Relaxed surfaces of Th3TiZrN5 (Cm)

Miller indices refer to the conventional cell with roughly a = 11.4 Å, b = 3.5 Å, c = 8.4 Å, beta = 119.5°. A slab's termination, or an adsorbate's site, needn't be the most stable one. Unless it was free, the lattice is the bulk crystal's, which may come from another functional.

A (31-2) slab (25 N, 15 Th, 5 Ti and 5 Zr atoms), relaxed in PBEsol with the first 10 atoms held:
50
Lattice="7.6846 0 0 -0.1436 7.6219 0 0 0 25.6594" pbc="T T F"
N -0.087 7.531 12.635
Th 2.574 0.657 12.837
N 4.848 1.486 12.843
N 6.209 4.687 12.784
Ti 5.569 6.656 12.838
Th 7.151 2.262 12.858
Zr 4.067 3.859 12.898
Th 0.962 5.308 12.872
N 1.943 3.016 13.024
N 3.428 5.967 12.998
N 4.338 1.447 7.946
Th 7.124 2.293 7.947
N 1.539 3.147 8
Th 3.789 3.772 7.982
N 2.894 6.257 8.007
Th 5.333 6.862 8.041
N 6.359 4.606 8.121
N 0.137 7.585 8.193
Zr 0.786 5.496 8.297
Ti 2.41 0.535 8.354
N 2.268 0.688 10.34
N 7.065 2.271 10.312
Th 4.794 1.443 10.438
N 0.703 5.463 10.398
Th 1.677 3.065 10.489
N 4.152 3.788 10.524
Zr 6.243 4.629 10.474
Th 3.196 6.061 10.511
N 5.643 6.752 10.518
Ti 0.017 7.478 10.484
N 5.366 6.755 15.145
Th 6.42 4.559 15.24
Ti 3.394 5.905 15.241
Th 0.205 7.512 15.214
Th 4.935 1.478 15.278
Zr 1.899 3.02 15.257
N 4.013 3.91 15.252
N 1.248 5.177 15.339
N 2.643 0.681 15.398
N 7.416 2.248 15.379
Ti 1.175 5.039 17.309
Zr 7.356 2.366 17.497
N 3.111 5.948 17.489
N 1.837 3.126 17.581
N 0.436 0.044 17.703
Th 4.212 3.796 17.702
N 6.804 4.477 17.739
Th 5.829 6.814 17.722
Th 2.651 0.63 17.759
N 5.207 1.492 17.827

A (11-1) slab (20 N, 12 Th, 4 Ti and 4 Zr atoms), relaxed in PBEsol with the first 14 atoms held:
40
Lattice="6.0466 0 0 -1.1124 7.5416 0 0 0 27.776" pbc="T T F"
N 1.844 5.782 11.816
Ti 2.144 0.123 12.108
N 1.045 2.455 12.443
Zr 0.052 4.722 12.791
N -0.76 6.745 13.123
Th 5.131 1.372 13.36
N 4.33 3.65 13.769
Th 3.083 5.801 14.007
N 2.862 0.329 14.197
Th 2.112 2.607 14.621
N 0.914 4.899 14.914
Ti 0.102 6.782 15.207
N 0.115 1.572 15.541
Zr 5.169 3.839 15.889
Th 5.542 0.154 7.678
N 4.446 1.998 8.161
Th 3.749 4.222 8.284
N 2.726 6.687 8.706
Ti 3.045 1.008 9.368
N 2.038 3.339 9.359
Zr 1.029 5.664 9.789
N 1.262 0.121 9.962
Th 0.075 2.299 10.168
N 5.21 4.503 10.497
Th 4.083 6.662 10.863
N 3.827 1.217 11.176
Th 3.06 3.531 11.555
N 4.322 5.906 16.151
Th 4.193 0.538 16.542
N 3.359 2.856 16.905
Th 2.067 4.982 17.193
N 0.778 7.023 17.185
Ti -0.874 5.979 17.91
Th 1.263 1.639 17.969
N 0.004 4.03 17.976
N 5.601 0.249 18.624
Zr 4.255 3.187 18.83
N 3.595 5.136 19.134
N 3.093 1.473 19.435
Th 2.989 7.167 20.032

A (31-1) slab (25 N, 15 Th, 5 Ti and 5 Zr atoms), relaxed in PBEsol with the first 19 atoms held:
50
Lattice="7.6846 0 0 -2.3387 7.2556 0 0 0 28.1977" pbc="T T F"
N 3.572 0.892 11.779
Th 1.106 0.229 11.879
N 4.014 6.869 12.002
Zr 1.872 6.127 12.386
N -0.252 5.373 12.785
Th 4.956 4.607 12.879
N 2.653 3.87 13.122
Th 0.379 3.087 13.392
N 5.546 2.314 13.451
Ti 3.518 1.556 13.933
N 1.377 0.959 14.313
Th 6.595 0.296 14.413
N 1.819 6.937 14.537
Zr -0.323 6.194 14.92
N 5.238 5.441 15.319
Th 2.761 4.674 15.413
N 0.458 3.937 15.656
Th 5.868 3.154 15.926
N 3.351 2.382 15.985
Th 1.517 4.118 7.732
N -0.499 3.224 8.143
Th 4.986 2.793 8.284
N 2.192 2.208 8.52
Ti 0.152 1.539 9.198
Th 3.215 0.155 9.306
N 5.736 0.896 9.313
N -1.551 6.863 9.503
Zr 4.044 6.184 9.929
N 1.933 5.294 10.051
Th -0.552 4.599 10.299
N 4.876 3.744 10.46
Th 2.612 3.06 10.86
N 0.059 2.301 11.01
Ti 5.624 1.518 11.447
Ti 1.375 1.641 16.419
N 6.9 0.992 16.743
Th 4.359 0.356 16.872
N -0.343 6.974 17.218
Zr 5.206 6.209 17.415
N 3.065 5.521 17.925
Th 0.561 4.651 18.161
N 6.038 3.834 18.259
N 1.146 2.373 18.475
Th 3.821 3.205 18.492
Ti 6.833 1.702 18.552
N 4.811 1.175 19.199
N 7.454 0.003 19.459
Th 1.996 0.47 19.579
Zr 3.022 6.566 19.767
N 1.028 5.992 20.032

A (11-1) slab (40 N, 24 Th, 8 Ti and 8 Zr atoms), relaxed in PBEsol with the first 30 atoms held:
80
Lattice="6.0466 0 0 -2.2248 15.0833 0 0 0 28.0147" pbc="T T F"
Th 3.042 3.49 11.761
Th 1.929 11.032 11.761
N 1.844 5.782 12.054
N 0.732 13.324 12.054
Ti 2.144 0.123 12.347
Ti 1.032 7.665 12.347
N 1.045 2.455 12.681
N -0.068 9.997 12.681
Zr 0.052 4.722 13.029
Zr -1.06 12.264 13.029
N -0.76 6.745 13.362
N -1.872 14.286 13.362
Th 5.131 1.372 13.599
Th 4.019 8.914 13.599
N 4.33 3.65 14.007
N 3.217 11.191 14.007
Th 3.083 5.801 14.246
Th 1.97 13.343 14.246
N 2.862 0.329 14.436
N 1.749 7.871 14.436
Th 2.112 2.607 14.859
Th 0.999 10.149 14.859
N 0.914 4.899 15.153
N -0.198 12.441 15.153
Ti 0.102 6.782 15.445
Ti -1.011 14.323 15.445
N 0.115 1.572 15.78
N -0.998 9.114 15.78
Zr 5.169 3.839 16.128
Zr 4.057 11.381 16.128
Th 5.362 0.094 7.678
Th 4.508 7.655 7.935
N -1.785 13.398 8.329
N 4.457 2.022 8.446
N 3.359 9.467 8.413
Th 3.743 4.211 8.499
Th 2.703 11.749 8.475
N 2.754 6.643 8.944
N 1.503 14.275 8.935
Ti 3.014 1.062 9.643
N 2.065 3.219 9.566
Ti 1.977 8.442 9.58
N 0.841 11.093 9.625
Zr -0.226 13.218 9.843
Zr 1.028 5.629 10.029
N 0.16 7.631 10.177
N 1.324 0.172 10.403
Th 0.063 2.265 10.378
Th -1.033 9.832 10.401
N 5.196 4.472 10.715
N 4.065 11.991 10.788
Th 4.086 6.634 11.109
Th 2.938 14.2 11.069
N 3.857 1.208 11.405
N 2.726 8.735 11.407
N 4.317 5.902 16.359
N 3.198 13.452 16.394
Th 4.188 0.544 16.75
Th 3.019 8.12 16.808
N 3.364 2.851 17.15
N 2.179 10.378 17.204
Th 2.115 5.008 17.442
N -0.346 14.576 17.431
N 0.749 7.028 17.459
Th 0.932 12.538 17.454
Ti -0.811 5.881 18.103
Th -0.058 9.164 18.131
Th 1.276 1.671 18.218
N 0.039 3.99 18.196
N -1.158 11.631 18.194
Ti 4.029 13.588 18.15
N 5.547 0.343 18.834
Zr 3.203 10.808 19.043
Zr 4.278 3.136 19.065
N 3.669 5.112 19.376
N 2.463 12.801 19.386
N 4.088 8.95 19.483
N 3.057 1.514 19.744
Th 3.424 7.101 20.279
Th 1.888 14.774 20.325

A (20-1) slab (15 N, 9 Th, 3 Ti and 3 Zr atoms), relaxed in PBEsol with the first 13 atoms held:
30
Lattice="3.3535 0 0 1.6767 7.4366 0 0 0 31.8241" pbc="T T F"
Th 1.677 1.259 12.682
N 1.677 3.627 13.476
Th 1.677 6.056 13.782
N 3.353 1.009 14.594
Zr 3.353 3.182 14.969
N 3.353 5.629 15.474
Ti 1.677 0.722 16.074
N 1.677 2.753 16.482
Th 1.677 5.257 17.193
N 3.353 0.242 17.445
Th 3.353 2.541 18.348
N 3.353 4.909 19.142
Th 3.353 7.339 19.448
Th 3.354 4.968 8.18
N 3.353 2.727 8.363
N 3.354 7.099 9.077
Zr 1.677 1.736 9.216
N 1.677 4.806 9.802
Ti 1.676 6.803 10.495
N 3.353 1.411 10.857
Th 3.354 3.992 11.471
N 3.354 6.372 11.852
N 1.677 2.311 20.203
Zr 1.677 4.487 20.682
N 1.676 6.931 21.23
Ti 3.353 1.967 21.579
N 3.354 4.007 22.208
N 1.677 1.502 22.918
Th 3.353 6.647 22.899
Th 1.677 3.477 23.866

A (110) slab (20 N, 12 Th, 4 Ti and 4 Zr atoms), relaxed in PBEsol with the first 16 atoms held:
40
Lattice="6.0466 0 0 -2.0423 7.3446 0 0 0 28.9556" pbc="T T F"
Th 2.112 5.241 12.222
N 0.353 1.523 12.3
N 2.862 2.997 12.798
Zr -0.878 6.894 12.852
Th 4.195 1.041 13.5
N 0.115 4.692 13.493
Ti 1.214 2.436 14.174
N 3.4 6.334 14.191
N 2.027 0.606 14.703
Th 4.201 4.097 14.782
Th 1.182 5.748 15.404
N 5.47 2.03 15.482
Zr 0.235 0.056 16.034
N 1.932 3.504 15.98
Th 3.265 1.548 16.682
N -0.815 5.199 16.675
Ti 2.797 1.394 8.388
N 1.666 6.999 8.511
Th 2.748 4.775 8.911
N 1.273 1.049 9.348
N 3.654 2.554 9.677
Zr 0.091 6.434 9.932
Th 5.203 0.596 10.199
N 1.025 4.363 10.194
N 4.207 5.768 10.847
Ti 2.107 1.904 11.164
Th -0.916 3.626 11.465
N 2.989 0.09 11.603
Ti 0.259 2.92 17.071
N 2.452 6.861 17.41
N 1.197 1.151 17.974
Th 3.347 4.693 18.062
N 4.345 2.544 18.681
Th 0.305 6.226 18.826
Zr 5.353 0.682 19.005
N 4.259 6.108 19.839
Th 2.428 2.16 20.027
N 1.913 4.468 20.095
N 3.661 0.154 20.449
Th 2.823 5.915 21.441

A (31-3) slab (50 N, 30 Th, 10 Ti and 10 Zr atoms), relaxed in PBEsol with the first 40 atoms held:
100
Lattice="8.978 0 0 -3.512 14.9626 0 0 0 26.1388" pbc="T T F"
Th 1.266 1.037 11.186
Th -0.49 8.518 11.186
N 0.803 6.486 11.42
N -0.953 13.967 11.42
Th 2.051 4.413 11.649
Th 0.295 11.895 11.649
N 3.278 2.157 12.018
N 1.522 9.639 12.018
Zr 4.587 0.283 12.129
Zr 2.831 7.764 12.129
N 4.125 5.868 12.247
N 2.369 13.349 12.247
Th 5.24 3.625 12.504
Th 3.484 11.107 12.504
N 6.386 1.361 12.807
Ti 5.807 6.92 12.843
N 4.63 8.843 12.807
Ti 4.051 14.401 12.843
N 7.144 5.15 12.89
N 5.388 12.632 12.89
Th -0.613 2.851 13.29
Th -2.369 10.332 13.29
N 0.68 0.819 13.524
N -1.076 8.3 13.524
Th 0.172 6.227 13.753
Th -1.584 13.708 13.753
N 1.4 3.971 14.121
N -0.356 11.452 14.121
Zr 2.708 2.096 14.233
Zr 0.952 9.578 14.233
N 4.002 0.2 14.351
N 2.246 7.682 14.351
Th 3.361 5.439 14.608
Th 1.605 12.92 14.608
Ti 5.684 1.252 14.947
N 4.507 3.175 14.91
Ti 3.928 8.733 14.947
N 2.751 10.656 14.91
N 5.265 6.964 14.993
N 3.509 14.445 14.993
N 3.907 13.459 7.961
Zr 6.869 4.167 8.145
N 6.29 9.854 8.132
Th 8.847 0.177 8.16
N 7.972 2.422 8.201
Th -1.778 7.768 8.179
Zr 5.049 11.723 8.204
N -0.532 5.276 8.747
N 1.84 1.456 8.809
N 0.079 8.972 8.761
N -2.272 12.765 8.755
Th 1.446 6.595 9.031
Ti -1.161 10.832 9.045
Th -0.3 14.09 9.033
Ti 0.59 3.374 9.077
N 2.523 4.588 9.268
N 0.768 12.063 9.267
Th 3.817 2.647 9.43
Th 2.059 10.075 9.489
N 5.09 0.294 9.906
N 3.334 7.782 9.906
Zr 3 13.429 9.963
N 5.977 4.068 10.095
Zr 4.671 5.946 10.111
N 4.233 11.538 10.142
Th 6.997 1.779 10.374
Th 5.272 9.233 10.355
N 6.495 7.036 10.622
N 4.754 14.549 10.603
Ti 7.651 5.22 10.803
N -0.019 3.294 10.94
N -1.767 10.782 10.926
Ti 5.978 12.661 10.852
Th 4.786 12.182 15.428
Th 6.544 4.703 15.451
Th -1.718 8.052 15.892
N 5.956 10.091 15.88
Th 0.021 0.599 15.993
N 7.778 2.676 15.994
Zr 0.907 3.93 16.189
N -0.383 5.826 16.179
Zr -0.845 11.384 16.202
N -2.133 13.324 16.153
N 0.36 9.45 16.447
N 2.136 1.969 16.453
Th 1.469 7.303 16.748
Ti 2.094 10.597 16.749
Th -0.265 14.788 16.739
Ti 3.86 3.131 16.752
N 0.902 12.391 16.936
N 2.669 4.918 16.981
N 5.072 1.31 17.091
N 3.336 8.77 17.066
Th 4.502 6.244 17.512
N 5.419 4.164 17.632
N 3.719 11.596 17.638
Th 2.814 13.76 17.6
N 7.792 0.421 17.981
Th 4.987 9.861 18.012
Th 6.766 2.387 18.111

A (31-3) slab (25 N, 15 Th, 5 Ti and 5 Zr atoms), relaxed in PBEsol with the first 17 atoms held:
50
Lattice="7.6846 0 0 2.0515 8.7405 0 0 0 25.7705" pbc="T T F"
Th 6.964 1.47 11.186
N 1.554 2.264 11.42
Th 3.857 3.006 11.649
N 6.334 3.685 12.018
Zr 8.457 4.53 12.129
N 2.915 5.357 12.247
Th 5.353 5.93 12.504
N 7.819 6.528 12.807
Ti 2.275 7.235 12.843
N 4.303 8.132 12.89
Th 4.769 0.055 13.29
N 7.043 0.849 13.524
Th 1.662 1.591 13.753
N 4.138 2.27 14.121
Zr 6.262 3.115 14.233
N 8.404 3.942 14.351
Th 3.157 4.515 14.608
N 3.151 6.871 7.957
Th 9.524 8.661 8.144
Zr 5.099 7.588 8.201
N 7.197 8.358 8.181
N 2.435 0.705 8.753
N 6.666 2.122 8.806
Ti 4.563 1.332 9.046
Th 1.59 2.92 9.032
N 3.799 3.493 9.254
Th 6.015 4.295 9.488
N 8.563 5.019 9.911
Zr 2.973 5.991 9.958
N 5.091 6.759 10.136
Th 7.557 7.23 10.368
N 2.293 7.95 10.608
N 4.473 0.736 10.927
Ti 4.403 8.715 10.851
N 5.634 5.154 14.851
Ti 7.834 5.851 14.914
N 2.089 6.728 15.084
Th 4.587 7.46 15.425
Th 7.133 0.206 15.914
N 6.896 8.157 15.893
N 1.925 0.983 16.182
Zr 4.081 1.799 16.212
N 6.255 2.54 16.448
Th 0.913 3.123 16.747
Ti 5.536 4.493 16.715
N 3.52 3.739 16.981
N 7.596 5.284 17.05
Th 2.629 5.83 17.497
N 4.908 6.259 17.639
Th 6.88 7.132 18

A (310) slab (25 N, 15 Th, 5 Ti and 5 Zr atoms), relaxed in PBEsol with the first 20 atoms held:
50
Lattice="7.6846 0 0 3.1508 7.7492 0 0 0 28.8455" pbc="T T F"
N 4.282 0.113 12.595
Ti 5.713 3.738 12.556
Th 4.956 7.168 12.935
N 3.572 3.298 13.11
Th 1.106 2.704 13.422
N 10.338 6.552 13.406
N 6.353 2.163 13.74
Th 8.063 5.9 13.917
N 5.546 5.189 14.225
Zr 4.211 1.587 14.345
Ti 3.518 4.63 14.929
N 2.087 1.006 14.968
Th 7.295 0.312 15.308
N 9.061 4.191 15.483
Th 6.595 3.597 15.795
N 8.142 7.444 15.779
N 4.158 3.056 16.113
Th 5.868 6.792 16.29
N 3.351 6.082 16.598
Zr 2.016 2.48 16.718
Ti 1.965 2.068 8.331
N 7.831 1.625 8.591
Th 5.634 1.129 8.81
N 2.985 0.517 9.046
N 2.026 3.382 9.643
Zr 4.051 7.685 9.852
N 9.518 7.092 10.08
Ti 7.848 2.804 10.431
Th 7.04 6.345 10.455
N 5.77 2.414 10.731
N 4.803 5.793 10.911
Th 3.367 1.9 11.115
Th 2.576 5.078 11.304
N 0.851 1.258 11.506
N 7.719 4.381 11.83
Zr 6.374 0.648 12.061
Ti 9.025 5.39 17.073
N 7.566 1.857 17.394
N 6.983 5.132 17.718
Th 5.066 1.228 17.797
Th 4.443 4.488 18.12
N 2.694 0.906 18.289
N 1.993 3.994 18.466
Th 0.513 0.014 18.735
Zr 7.542 3.433 18.861
N 6.094 0.111 19.617
N 5.444 2.933 19.742
Th 2.747 2.423 20.045
N 8.252 1.883 20.38
Th 6.224 1.495 21.224
